Relaxed structures from a DFT study of these cases:
- Hf(NO3)4 adsorbed on a full inhibitor layer of acetylacetone (enol) (bound by Hacac + NH2* → C5H7O2* + NH3; 3.4 per nm²) on amorphous Si3N4 with 4.3 NH2 and 4.3 NH per nm²
- the reaction [C5H7O2]* + Hf(NO3)4 → NO3* + [C5H7O2]Hf(NO3)3 at a full inhibitor layer of acetylacetone (enol) (bound by Hacac + NH2* → C5H7O2* + NH3; 3.4 per nm²) on amorphous Si3N4 with 4.3 NH2 and 4.3 NH per nm²
- the reaction N-H* + Hf(NO3)4 → N-Hf(NO3)3* + HNO3 at a full inhibitor layer of acetylacetone (enol) (bound by Hacac + NH2* → C5H7O2* + NH3; 3.4 per nm²) on amorphous Si3N4 with 4.3 NH2 and 4.3 NH per nm²
- Hf(NO3)4 adsorbed on a full inhibitor layer of acetylacetone (enol) (bound by Hacac + NH2* → C5H7O2* + NH3; 3.4 per nm²), less one molecule per cell, on amorphous Si3N4 with 4.3 NH2 and 4.3 NH per nm²
- the reaction N-H* + Hf(NO3)4 → N-Hf(NO3)3* + HNO3 at a full inhibitor layer of acetylacetone (enol) (bound by Hacac + NH2* → C5H7O2* + NH3; 3.4 per nm²), less one molecule per cell, on amorphous Si3N4 with 4.3 NH2 and 4.3 NH per nm²
- the reaction [C5H7O2]* + Hf(NO3)4 → NO3* + [C5H7O2]Hf(NO3)3 at a full inhibitor layer of acetylacetone (enol) (bound by Hacac + NH2* → C5H7O2* + NH3; 3.4 per nm²), less one molecule per cell, on amorphous Si3N4 with 4.3 NH2 and 4.3 NH per nm²

They can include metastable forms and reference structures, such as a clean host or a free molecule. Learned potentials proposed many of the starting structures, and made any amorphous part.

A slab (C20H48HfN46O20Si31), relaxed in r2SCAN+rVV10 with the first 39 atoms held:
166
Lattice="10.7284 0 0 0.5929 10.8538 0 0 0 30" pbc="T T F"
H 2.188 4.547 6
H 5.754 2.33 6.18
H 10.494 4.261 6.169
H 3.997 7.335 6.398
H 6.981 8.052 6.418
H 3.483 2.948 6.589
H 6.258 10.457 6.727
H 5.228 4.859 6.786
Si 1.007 4.577 6.898
H 1.956 8.568 7.009
H 10.335 1.802 7.178
N 3.734 6.919 7.282
Si 5.192 1.868 7.478
N 3.711 2.662 7.536
N 8.811 6.255 7.483
H 2.967 10.382 7.474
N 5.474 0.144 7.553
H 8.732 0.884 7.606
H 11.187 8.916 7.608
N 0.959 6.191 7.706
Si 7.428 7.49 7.714
N 8.138 0.096 7.828
Si 4.791 5.75 7.882
Si 2.231 7.385 7.867
N 10.335 8.554 8.019
N 1.193 3.546 8.275
Si 10.277 6.88 8.401
N 3.258 10.443 8.433
Si 10.619 2.415 8.501
N 6.178 6.616 8.522
Si 6.697 0.455 8.707
N 6.376 2.136 8.839
Si 2.889 3.427 8.774
Si 9.291 9.658 8.783
Si 8.696 4.95 8.914
N 7.897 8.588 8.904
N 9.094 3.269 8.985
N 3.942 4.813 9.137
N 2.371 7.853 9.543
Si 2.266 0.798 9.612
N 0.545 1.134 9.552
Si 3.49 9.263 9.635
Si 7.494 3.025 9.836
N 9.795 5.968 9.783
N 7.276 4.738 9.897
N 3.068 2.274 10.007
N 4.989 8.639 10.015
Si 6.648 8.921 10.043
Si 6.429 6.201 10.216
N 7.116 10.532 10.348
N 9.66 10.514 10.315
Si 3.933 5.098 10.826
N 3.433 10.57 10.802
Si 10.543 0.255 10.891
Si 1.971 7.075 11.11
N 7.048 7.588 11.094
N 5.017 6.291 11.243
N 2.319 5.344 11.333
N 7.773 2.427 11.444
Si 10.029 5.754 11.444
Si 8.442 10.344 11.516
Si 3.671 2.454 11.62
N 4.662 3.793 11.599
Si 4.717 7.955 11.632
N 0.98 9.683 11.633
N 11.112 7.054 11.739
N 10.522 4.106 11.76
N 3.047 7.992 12.14
N 4.756 1.268 12.199
N 10.509 1.364 12.25
Si 4.402 10.698 12.25
Si 9.431 2.769 12.265
Si 1.414 4.234 12.347
Si 10.656 8.566 12.431
N 8.975 8.861 12.368
Si 6.454 1.722 12.53
H 5.103 4.061 12.468
N 8.731 6.03 12.523
Si 7.934 7.515 12.525
N 2.234 2.716 12.602
N 5.301 9.283 12.598
N 7.418 0.387 12.92
Si 2.164 9.348 12.865
Si 1.292 1.373 13.182
H 8.528 5.272 13.173
N 2.958 10.835 13.301
H 5.316 9.073 13.603
O 6.213 2.842 13.738
H 7.739 10.652 13.699
N 9.022 3.269 13.826
H 3.503 6.153 13.843
O 1.135 4.832 13.903
O 7.005 7.594 13.911
N 0.888 8.769 13.883
H 3.767 4.425 14.155
H 8.456 2.68 14.414
H 9.721 3.731 14.408
H 6.129 5.232 14.417
C 3.377 5.356 14.58
H 1.02 8.057 14.591
O 0.767 1.601 14.757
C 1.944 5.159 14.913
H 10.337 10.648 14.859
C 6.305 3.186 15.022
O 4.443 8.234 15.036
H 9.367 8.384 15.049
O 5.696 0.254 15.139
H 9.254 6.625 15.057
C 6.546 4.64 15.231
C 7.382 7.662 15.202
H 3.425 1.297 15.25
H 7.626 4.817 15.261
H 9.094 1.282 15.502
H 3.951 5.608 15.466
C 8.836 7.536 15.491
C 9.276 0.236 15.742
H 2.85 2.866 15.829
C 1.407 1.323 15.888
C 2.808 1.789 16.008
H 8.939 10.579 15.976
C 6.013 0.923 16.127
C 6.244 2.35 16.091
O 9.983 4.525 16.06
C 5.048 8.054 16.096
H 6.139 4.977 16.182
C 1.5 5.284 16.194
C 6.476 7.826 16.199
H 9.018 7.54 16.563
C 10.919 4.958 16.733
C 10.188 0.15 16.908
C 0.783 0.662 16.911
H 2.243 5.6 16.916
H 3.214 1.575 16.995
H 6.396 2.833 17.049
H 6.884 7.778 17.201
H 3.232 8.201 17.232
C 4.298 8.067 17.403
H 6.812 10.066 17.408
C 6.154 0.294 17.49
H 1.357 0.505 17.814
O 10.323 10.438 17.94
H 7.029 0.681 18.016
H 4.473 7.146 17.965
H 4.67 8.876 18.04
H 5.29 0.555 18.109
C 10.758 5.165 18.213
H 10.915 6.222 18.444
H 9.769 4.847 18.536
O 8.887 8.494 18.702
H 0.791 4.611 18.767
O 1.015 8.355 18.992
O 7.908 6.702 19.482
N 8.678 7.608 19.614
Hf 10.306 9.748 19.931
O 9.653 1.18 20.023
O 0.809 0.168 20.097
N 0.196 1.304 20.074
O 0.768 2.353 20.088
O 2.514 7.255 20.149
N 1.612 8.034 20.105
O 8.269 10.334 20.556
O 9.387 7.804 20.661
O 1.122 8.635 21.115
N 8.605 10.531 21.794
O 9.846 10.256 22.017
O 7.258 0.061 22.624

A slab (C20H48HfN46O20Si31), relaxed in r2SCAN+rVV10 with the first 39 atoms held:
166
Lattice="10.7284 0 0 0.5929 10.8538 0 0 0 30" pbc="T T F"
H 2.188 4.547 6
H 5.754 2.33 6.18
H 10.494 4.261 6.169
H 3.997 7.335 6.398
H 6.981 8.052 6.418
H 3.483 2.948 6.589
H 6.258 10.457 6.727
H 5.228 4.859 6.786
Si 1.007 4.577 6.898
H 1.956 8.568 7.009
H 10.335 1.802 7.178
N 3.734 6.919 7.282
Si 5.192 1.868 7.478
N 3.711 2.662 7.536
N 8.811 6.255 7.483
H 2.967 10.382 7.474
N 5.474 0.144 7.553
H 8.732 0.884 7.606
H 11.187 8.916 7.608
N 0.959 6.191 7.706
Si 7.428 7.49 7.714
N 8.138 0.096 7.828
Si 4.791 5.75 7.882
Si 2.231 7.385 7.867
N 10.335 8.554 8.019
N 1.193 3.546 8.275
Si 10.277 6.88 8.401
N 3.258 10.443 8.433
Si 10.619 2.415 8.501
N 6.178 6.616 8.522
Si 6.697 0.455 8.707
N 6.376 2.136 8.839
Si 2.889 3.427 8.774
Si 9.291 9.658 8.783
Si 8.696 4.95 8.914
N 7.897 8.588 8.904
N 9.094 3.269 8.985
N 3.942 4.813 9.137
N 2.371 7.853 9.543
N 0.547 1.131 9.544
Si 2.269 0.798 9.612
Si 3.491 9.263 9.635
Si 7.494 3.026 9.835
N 9.794 5.969 9.785
N 7.276 4.739 9.896
N 3.066 2.276 10.009
N 4.99 8.64 10.017
Si 6.649 8.92 10.046
Si 6.429 6.202 10.218
N 7.118 10.531 10.347
N 9.662 10.512 10.31
Si 3.931 5.101 10.826
N 3.435 10.57 10.803
Si 10.546 0.252 10.881
Si 1.97 7.077 11.112
N 7.049 7.589 11.099
N 5.016 6.293 11.243
N 2.318 5.347 11.336
N 7.775 2.428 11.439
Si 10.028 5.756 11.446
Si 8.446 10.347 11.511
Si 3.671 2.457 11.621
N 4.659 3.797 11.601
Si 4.716 7.956 11.635
N 0.982 9.683 11.629
N 11.111 7.057 11.741
N 10.52 4.11 11.768
N 3.046 7.994 12.142
N 4.759 1.272 12.19
N 10.511 1.363 12.232
Si 9.432 2.766 12.258
Si 4.407 10.701 12.253
Si 1.413 4.24 12.355
Si 10.657 8.569 12.431
N 8.977 8.865 12.366
Si 6.456 1.723 12.532
H 5.107 4.064 12.467
N 8.731 6.032 12.529
Si 7.938 7.519 12.532
N 2.232 2.72 12.607
N 5.301 9.281 12.602
N 7.432 0.394 12.913
Si 2.165 9.353 12.862
Si 1.286 1.375 13.171
H 8.531 5.287 13.191
N 2.957 10.841 13.3
H 5.328 9.082 13.609
O 6.229 2.867 13.725
H 7.742 10.654 13.684
N 9.031 3.222 13.834
O 1.135 4.841 13.91
H 3.477 6.172 13.914
O 7.033 7.596 13.934
N 0.888 8.777 13.884
H 3.781 4.44 14.152
H 8.562 2.562 14.434
H 9.713 3.736 14.387
H 6.18 5.225 14.485
C 3.371 5.343 14.618
H 1.022 8.061 14.586
H 9.565 0.128 14.717
O 0.729 1.594 14.739
O 5.59 0.289 14.948
C 1.943 5.103 14.944
C 6.319 3.162 15.021
H 9.423 8.364 14.995
O 4.479 8.219 15.066
H 9.278 6.612 15.159
C 7.422 7.687 15.22
H 3.375 1.233 15.315
C 6.59 4.603 15.28
H 7.672 4.759 15.314
H 3.946 5.567 15.512
C 8.878 7.568 15.508
C 9.18 0.202 15.731
H 2.789 2.831 15.779
H 8.862 1.238 15.892
C 1.354 1.278 15.866
H 8.914 10.405 15.879
C 5.774 0.908 16.003
C 2.739 1.77 16.025
O 9.932 4.579 16.031
C 6.181 2.291 16.058
C 5.086 8.01 16.12
H 6.187 4.915 16.241
C 1.507 5.096 16.234
C 6.522 7.852 16.222
H 9.069 7.656 16.576
C 10.933 4.694 16.74
C 0.751 0.513 16.827
C 10.794 10.762 16.764
H 3.11 1.61 17.035
H 6.307 2.723 17.043
H 2.263 5.303 16.983
H 6.934 7.843 17.224
H 5.197 10.493 17.244
C 5.516 0.23 17.321
H 3.309 8.264 17.289
C 4.32 7.881 17.411
H 6.923 10.387 17.53
H 1.329 0.296 17.717
H 4.258 6.824 17.692
O 10.464 9.951 17.685
H 5.443 0.932 18.151
C 10.859 4.376 18.208
H 4.823 8.377 18.244
H 0.757 3.506 18.43
H 9.831 4.155 18.488
O 8.459 0.917 18.68
H 0.518 5.202 18.806
O 8.124 9.145 19.175
O 1.905 7.159 19.309
O 10.582 7.898 19.451
N 1.131 8.06 19.467
N 7.839 1.368 19.713
O 7.137 2.336 19.687
O 1.48 9.271 19.661
Hf 10.052 10.058 19.749
O 0.057 0.932 20.098
N 7.905 8.597 20.336
O 6.947 7.925 20.562
O 8.049 0.66 20.758
O 8.821 8.863 21.184
N 0.288 0.631 21.342
O 10.97 10.436 21.723
O 1.008 1.265 22.041

A slab (C20H48N42O8Si31), relaxed in r2SCAN+rVV10 with the first 39 atoms held:
149
Lattice="10.7284 0 0 0.5929 10.8538 0 0 0 27.5" pbc="T T F"
H 2.188 4.547 6
H 5.754 2.33 6.18
H 10.494 4.261 6.169
H 3.997 7.335 6.398
H 6.981 8.052 6.417
H 3.483 2.948 6.589
H 6.258 10.457 6.727
H 5.228 4.859 6.786
Si 1.007 4.577 6.898
H 1.956 8.568 7.009
H 10.335 1.802 7.178
N 3.734 6.919 7.282
Si 5.192 1.868 7.478
N 3.711 2.662 7.536
N 8.811 6.255 7.483
H 2.967 10.382 7.474
N 5.474 0.144 7.553
H 8.732 0.884 7.605
H 11.187 8.916 7.608
N 0.959 6.191 7.706
Si 7.428 7.49 7.714
N 8.138 0.096 7.828
Si 4.791 5.75 7.882
Si 2.231 7.385 7.867
N 10.335 8.554 8.019
N 1.193 3.546 8.275
Si 10.277 6.88 8.401
N 3.258 10.443 8.433
Si 10.619 2.415 8.501
N 6.178 6.616 8.522
Si 6.697 0.455 8.707
N 6.376 2.136 8.839
Si 2.889 3.427 8.774
Si 9.291 9.658 8.783
Si 8.696 4.95 8.914
N 7.897 8.588 8.904
N 9.094 3.269 8.985
N 3.942 4.813 9.137
N 2.371 7.853 9.543
N 0.546 1.133 9.549
Si 2.266 0.798 9.612
Si 3.489 9.265 9.636
Si 7.496 3.026 9.837
N 9.793 5.968 9.787
N 7.275 4.739 9.896
N 3.07 2.273 10.004
N 4.988 8.639 10.018
Si 6.647 8.92 10.044
Si 6.427 6.2 10.216
N 7.115 10.532 10.348
N 9.662 10.514 10.312
Si 3.93 5.099 10.824
N 3.432 10.571 10.803
Si 10.547 0.253 10.89
Si 1.965 7.077 11.111
N 7.052 7.585 11.09
N 5.015 6.292 11.245
N 2.313 5.344 11.324
N 7.776 2.434 11.446
Si 10.024 5.755 11.45
Si 8.445 10.347 11.512
Si 3.667 2.453 11.618
N 4.657 3.794 11.598
Si 4.707 7.955 11.633
N 0.984 9.677 11.626
N 11.106 7.056 11.744
N 10.511 4.108 11.777
N 3.041 7.99 12.144
N 4.758 1.271 12.196
N 10.51 1.357 12.246
Si 9.436 2.758 12.28
Si 1.414 4.228 12.338
Si 4.4 10.702 12.255
Si 10.654 8.571 12.433
N 8.971 8.864 12.367
Si 6.456 1.724 12.526
H 5.087 4.065 12.472
N 8.725 6.032 12.535
Si 7.931 7.519 12.521
N 2.228 2.711 12.594
N 5.298 9.281 12.598
N 7.43 0.395 12.916
Si 2.16 9.353 12.87
Si 1.283 1.371 13.204
H 8.536 5.295 13.209
N 2.96 10.835 13.304
H 5.319 9.082 13.602
O 6.224 2.862 13.728
H 7.755 10.66 13.696
H 3.63 6.011 13.782
N 9.051 3.194 13.874
O 1.157 4.851 13.889
O 6.994 7.595 13.912
N 0.878 8.786 13.883
H 3.745 4.283 14.199
H 9.751 3.698 14.416
H 6.236 5.226 14.432
H 8.647 2.483 14.467
C 3.428 5.268 14.558
H 0.996 8.109 14.626
H 9.507 0.135 14.848
O 0.773 1.616 14.764
C 1.978 5.212 14.87
O 5.622 0.288 15.022
C 6.364 3.174 15.009
O 4.409 8.144 15.037
H 9.315 8.549 14.97
H 9.279 6.79 15.076
H 3.424 1.718 15.174
C 7.372 7.735 15.19
C 6.625 4.62 15.251
H 7.705 4.784 15.318
H 4.003 5.526 15.441
C 8.829 7.706 15.468
C 9.293 0.187 15.917
C 1.467 1.239 15.865
C 5.874 0.926 16.045
C 2.782 1.91 16.038
C 6.268 2.313 16.06
H 2.627 2.991 16.108
O 9.994 4.767 16.066
C 1.52 5.509 16.118
C 5.025 7.995 16.091
H 8.983 10.476 16.14
H 9.148 1.242 16.164
H 6.186 4.95 16.191
C 6.464 7.877 16.193
H 9.041 7.789 16.531
C 10.911 5.347 16.649
C 0.984 0.336 16.744
C 11.029 10.483 16.722
H 2.264 5.881 16.81
H 3.286 1.565 16.938
H 6.426 2.767 17.03
H 6.883 7.904 17.192
H 3.237 8.245 17.257
C 5.732 0.265 17.398
C 4.261 7.899 17.395
O 10.876 9.479 17.414
H 5.494 10.417 17.363
H 1.632 0.063 17.569
H 7.233 10.549 17.615
H 4.244 6.852 17.719
C 10.694 5.935 18.022
H 10.903 7.009 18.008
H 5.587 0.985 18.203
H 4.748 8.457 18.197
H 9.671 5.758 18.346
H 0.659 5.484 18.739

A slab (C20H48HfN46O20Si31), relaxed in r2SCAN+rVV10 with the first 39 atoms held:
166
Lattice="10.7284 0 0 0.5929 10.8538 0 0 0 30" pbc="T T F"
H 2.188 4.547 6
H 5.754 2.33 6.18
H 10.494 4.261 6.169
H 3.997 7.335 6.398
H 6.981 8.052 6.418
H 3.483 2.948 6.589
H 6.258 10.457 6.727
H 5.228 4.859 6.786
Si 1.007 4.577 6.898
H 1.956 8.568 7.009
H 10.335 1.802 7.178
N 3.734 6.919 7.282
Si 5.192 1.868 7.478
N 3.711 2.662 7.536
N 8.811 6.255 7.483
H 2.967 10.382 7.474
N 5.474 0.144 7.553
H 8.732 0.884 7.606
H 11.187 8.916 7.608
N 0.959 6.191 7.706
Si 7.428 7.49 7.714
N 8.138 0.096 7.828
Si 4.791 5.75 7.882
Si 2.231 7.385 7.867
N 10.335 8.554 8.019
N 1.193 3.546 8.275
Si 10.277 6.88 8.401
N 3.258 10.443 8.433
Si 10.619 2.415 8.501
N 6.178 6.616 8.522
Si 6.697 0.455 8.707
N 6.376 2.136 8.839
Si 2.889 3.427 8.774
Si 9.291 9.658 8.783
Si 8.696 4.95 8.914
N 7.897 8.588 8.904
N 9.094 3.269 8.985
N 3.942 4.813 9.137
N 2.371 7.853 9.543
N 0.547 1.136 9.549
Si 2.267 0.797 9.612
Si 3.49 9.266 9.638
Si 7.499 3.023 9.844
N 9.8 5.963 9.789
N 7.276 4.738 9.9
N 3.071 2.271 9.998
N 4.988 8.641 10.02
Si 6.647 8.92 10.044
Si 6.425 6.2 10.217
N 7.117 10.531 10.347
N 9.659 10.518 10.309
Si 3.929 5.102 10.821
N 3.436 10.572 10.805
Si 10.542 0.256 10.883
Si 1.964 7.083 11.112
N 7.045 7.585 11.092
N 5.009 6.296 11.244
N 2.311 5.345 11.332
N 7.789 2.427 11.453
Si 10.025 5.758 11.455
Si 8.444 10.346 11.511
Si 3.683 2.453 11.602
N 4.662 3.797 11.58
Si 4.708 7.96 11.636
N 0.984 9.683 11.616
N 10.512 4.112 11.81
N 11.108 7.056 11.752
N 3.039 7.995 12.145
N 4.765 1.272 12.176
N 10.507 1.363 12.242
Si 9.422 2.755 12.293
Si 1.421 4.218 12.334
N 8.973 8.86 12.35
Si 4.405 10.708 12.261
H 5.134 4.051 12.436
Si 10.654 8.58 12.429
Si 6.453 1.712 12.547
N 8.723 6.034 12.533
Si 7.929 7.522 12.522
N 2.236 2.709 12.575
N 5.288 9.281 12.612
N 7.433 0.383 12.919
Si 2.157 9.362 12.864
Si 1.289 1.372 13.163
H 8.524 5.292 13.199
N 2.956 10.847 13.3
H 3.76 5.837 13.478
H 5.307 9.084 13.617
O 6.325 2.923 13.659
H 7.774 10.645 13.702
N 9.079 3.206 13.912
O 1.202 4.838 13.939
O 7.005 7.614 13.912
N 0.874 8.801 13.876
H 3.731 4.217 14.226
H 6.19 5.333 14.278
H 9.894 3.544 14.413
C 3.52 5.278 14.384
H 8.604 2.536 14.504
H 1.003 8.093 14.587
O 0.757 1.678 14.734
C 2.09 5.394 14.73
O 5.427 0.468 14.848
C 6.155 3.308 14.928
H 9.32 6.862 15.012
H 9.365 8.628 15.025
C 6.532 4.73 15.12
H 7.623 4.796 15.145
O 4.419 8.148 15.124
H 4.133 5.657 15.189
C 7.405 7.804 15.183
C 8.865 7.754 15.456
N 1.736 1.433 15.759
C 1.761 6.141 15.845
C 5.362 1.134 15.888
C 5.714 2.535 15.947
O 2.475 2.352 15.986
H 7.828 0.183 16.082
H 9.465 0.909 16.138
H 6.148 5.127 16.053
H 2.539 6.861 16.084
C 6.533 8.013 16.201
C 5.092 8.096 16.159
O 1.656 0.36 16.273
H 9.035 7.776 16.526
C 8.579 0.647 16.72
C 0.721 6.126 16.785
H 5.636 3.031 16.906
O 10.708 5.107 17.001
H 0.632 8.247 17.017
H 4.665 10.715 16.992
H 8.173 1.574 17.133
C 4.948 0.482 17.174
H 6.993 8.12 17.174
H 3.439 8.573 17.438
C 4.404 8.07 17.504
H 6.358 10.682 17.502
O 8.296 4.075 17.617
C 0.592 7.351 17.641
H 4.242 7.026 17.799
C 9.512 10.539 17.831
H 4.736 1.202 17.962
O 10.688 2.091 18.038
O 8.784 9.566 18.038
H 10.405 7.351 18.228
O 6.73 5.443 18.296
H 1.438 7.418 18.33
H 5.012 8.52 18.288
N 7.844 5.011 18.379
C 0.239 0.929 18.636
C 10.729 10.708 18.596
H 2.333 1.242 18.72
Hf 10.256 3.916 18.706
O 1.76 3.983 18.898
O 8.699 5.434 19.235
H 11.001 9.856 19.207
C 1.537 0.886 19.376
N 1.779 5.078 19.574
H 2.359 10.731 19.712
O 8.664 2.751 19.816
O 0.601 5.536 19.811
O 2.783 5.627 19.921
H 1.516 1.552 20.24
O 10.519 3.208 20.774
N 9.372 2.608 20.874
O 9.032 2.003 21.838

A slab (C15H41N43O9Si31), relaxed in r2SCAN+rVV10 with the first 39 atoms held:
139
Lattice="10.7284 0 0 0.5929 10.8538 0 0 0 30" pbc="T T F"
H 2.188 4.547 6
H 5.754 2.33 6.18
H 10.494 4.261 6.169
H 3.997 7.335 6.398
H 6.981 8.052 6.417
H 3.483 2.948 6.589
H 6.258 10.457 6.727
H 5.228 4.859 6.786
Si 1.007 4.577 6.898
H 1.956 8.568 7.009
H 10.335 1.802 7.178
N 3.734 6.919 7.282
Si 5.192 1.868 7.478
N 3.711 2.662 7.536
N 8.811 6.255 7.483
H 2.967 10.382 7.474
N 5.474 0.144 7.553
H 8.732 0.884 7.606
H 11.187 8.916 7.608
N 0.959 6.191 7.706
Si 7.428 7.49 7.714
N 8.138 0.096 7.828
Si 4.791 5.75 7.882
Si 2.231 7.385 7.867
N 10.335 8.554 8.019
N 1.193 3.546 8.275
Si 10.277 6.88 8.401
N 3.258 10.443 8.433
Si 10.619 2.415 8.501
N 6.178 6.616 8.522
Si 6.697 0.455 8.707
N 6.376 2.136 8.839
Si 2.889 3.427 8.774
Si 9.291 9.658 8.783
Si 8.696 4.95 8.914
N 7.897 8.588 8.904
N 9.094 3.269 8.985
N 3.942 4.813 9.137
N 2.371 7.853 9.543
Si 2.269 0.798 9.613
N 0.548 1.135 9.551
Si 3.489 9.265 9.639
Si 7.497 3.024 9.838
N 9.791 5.969 9.788
N 7.276 4.738 9.898
N 3.077 2.271 9.998
N 4.988 8.641 10.022
Si 6.647 8.92 10.045
Si 6.426 6.199 10.216
N 7.118 10.531 10.348
N 9.663 10.515 10.309
Si 3.932 5.1 10.823
N 3.43 10.571 10.811
Si 10.546 0.251 10.885
Si 1.964 7.076 11.109
N 7.05 7.585 11.095
N 5.014 6.293 11.244
N 2.312 5.343 11.317
N 7.778 2.426 11.444
Si 10.02 5.754 11.451
Si 8.448 10.349 11.51
Si 3.68 2.452 11.607
N 4.663 3.797 11.596
Si 4.705 7.953 11.636
N 0.982 9.677 11.623
N 11.106 7.053 11.743
N 10.506 4.108 11.777
N 3.039 7.989 12.143
N 4.763 1.27 12.182
N 10.512 1.354 12.246
Si 9.43 2.756 12.282
Si 1.413 4.227 12.324
Si 4.403 10.705 12.267
Si 10.655 8.569 12.431
N 8.975 8.864 12.359
Si 6.459 1.719 12.534
H 5.097 4.066 12.469
N 8.727 6.036 12.543
Si 7.936 7.522 12.522
N 2.227 2.711 12.566
N 5.291 9.276 12.606
N 7.44 0.392 12.917
Si 2.157 9.352 12.863
Si 1.298 1.376 13.165
H 8.538 5.306 13.225
N 2.95 10.838 13.315
H 5.335 9.091 13.609
O 6.279 2.871 13.72
H 7.763 10.655 13.693
H 3.667 5.898 13.839
N 9.047 3.194 13.873
O 1.172 4.844 13.882
O 7.023 7.605 13.93
N 0.881 8.774 13.881
H 3.742 4.156 14.229
H 9.723 3.749 14.391
H 8.659 2.493 14.488
C 3.444 5.142 14.597
H 6.201 5.223 14.57
H 1.015 8.056 14.581
O 0.665 1.68 14.729
O 5.426 0.275 14.814
C 1.993 5.112 14.891
C 6.195 3.14 15.021
H 9.412 7.102 14.981
O 4.424 8.025 15.059
H 9.242 8.859 15.07
C 7.404 7.795 15.198
C 6.577 4.544 15.338
H 7.667 4.635 15.349
O 2.679 2.151 15.531
H 4.012 5.369 15.493
C 8.862 7.912 15.467
C 5.292 0.937 15.843
N 1.516 1.939 15.79
O 9.923 4.956 15.919
C 5.778 2.288 15.995
C 5.053 7.887 16.108
C 1.526 5.338 16.152
C 6.495 7.876 16.208
H 6.199 4.851 16.312
H 9.064 7.875 16.535
C 10.892 5.241 16.622
H 4.403 10.516 16.671
O 0.978 1.942 16.865
H 2.279 5.562 16.895
C 4.594 0.326 17.033
H 5.708 2.721 16.985
H 6.912 7.935 17.206
H 3.248 7.918 17.265
C 4.306 7.709 17.413
H 5.912 10.581 17.592
H 4.17 1.077 17.699
H 4.425 6.678 17.762
C 10.697 5.496 18.1
H 4.71 8.354 18.195
H 9.634 5.538 18.33
H 0.459 6.422 18.408
H 0.426 4.684 18.671

A molecule (C5H7HfN3O11), relaxed in r2SCAN+rVV10:
27
C5H7HfN3O11
C 1.024 -0.99 2.465
C 1.019 -2.402 1.929
O 1.399 -3.326 2.629
C 0.56 -2.693 0.565
C 0.101 -1.857 -0.387
C -0.331 -2.289 -1.745
O -0.009 -0.53 -0.192
H 1.653 -0.341 1.852
H 1.402 -1.007 3.484
H 0.017 -0.567 2.457
H 0.609 -3.744 0.308
H -1.37 -1.998 -1.917
H 0.273 -1.786 -2.506
H -0.236 -3.365 -1.869
Hf -0.314 1.345 -0.372
O 1.549 1.68 -1.516
N 2.166 2.202 -0.512
O 3.284 2.589 -0.539
O 1.412 2.255 0.553
O -1.115 1.288 -2.386
N -1.304 2.573 -2.472
O -1.754 3.103 -3.43
O -0.948 3.198 -1.397
O -2.47 1.196 0.099
N -2.326 1.672 1.288
O -3.208 1.826 2.061
O -1.081 1.966 1.551

A molecule (C5H7HfN3O11), relaxed in r2SCAN+rVV10:
27
C5H7HfN3O11
C -1.831 -2.113 -2
C -0.987 -1.483 -0.945
O -0.771 -0.225 -1.088
C -0.476 -2.224 0.116
C 0.314 -1.651 1.114
C 0.845 -2.467 2.243
O 0.63 -0.411 1.132
H -1.361 -1.956 -2.973
H -2.796 -1.602 -2.035
H -1.983 -3.175 -1.831
H -0.699 -3.279 0.17
H 1.934 -2.388 2.256
H 0.49 -2.041 3.184
H 0.552 -3.511 2.177
Hf 0.272 1.259 -0.061
O -1.305 1.761 1.376
N -2.06 2.367 0.508
O -3.108 2.856 0.784
O -1.55 2.37 -0.67
O 1.552 1.951 1.621
N 1.603 3.176 1.231
O 2.193 4.034 1.805
O 0.937 3.374 0.139
O 2.237 0.859 -0.948
N 1.936 1.351 -2.114
O 2.698 1.374 -3.026
O 0.734 1.795 -2.166

A molecule (C5H7HfN3O11), relaxed in r2SCAN+rVV10:
27
C5H7HfN3O11
C 2.247 -1.98 -1.69
C 1.226 -1.406 -0.768
O 0.903 -0.183 -0.99
C 0.667 -2.163 0.258
C -0.299 -1.647 1.124
C -0.89 -2.483 2.208
O -0.737 -0.447 1.05
H 3.151 -1.37 -1.643
H 1.879 -1.911 -2.716
H 2.487 -3.013 -1.454
H 0.986 -3.187 0.383
H -0.488 -3.492 2.221
H -0.706 -1.998 3.168
H -1.973 -2.516 2.078
Hf -0.382 1.222 -0.143
O -2.204 0.645 -1.219
N -1.818 1.132 -2.362
O -2.478 1.079 -3.349
O -0.652 1.664 -2.301
O -1.885 1.843 1.373
N -1.993 3.05 0.941
O -2.708 3.869 1.424
O -1.234 3.278 -0.082
O 0.984 1.887 1.436
N 1.776 2.537 0.634
O 2.747 3.115 1.006
O 1.396 2.477 -0.589
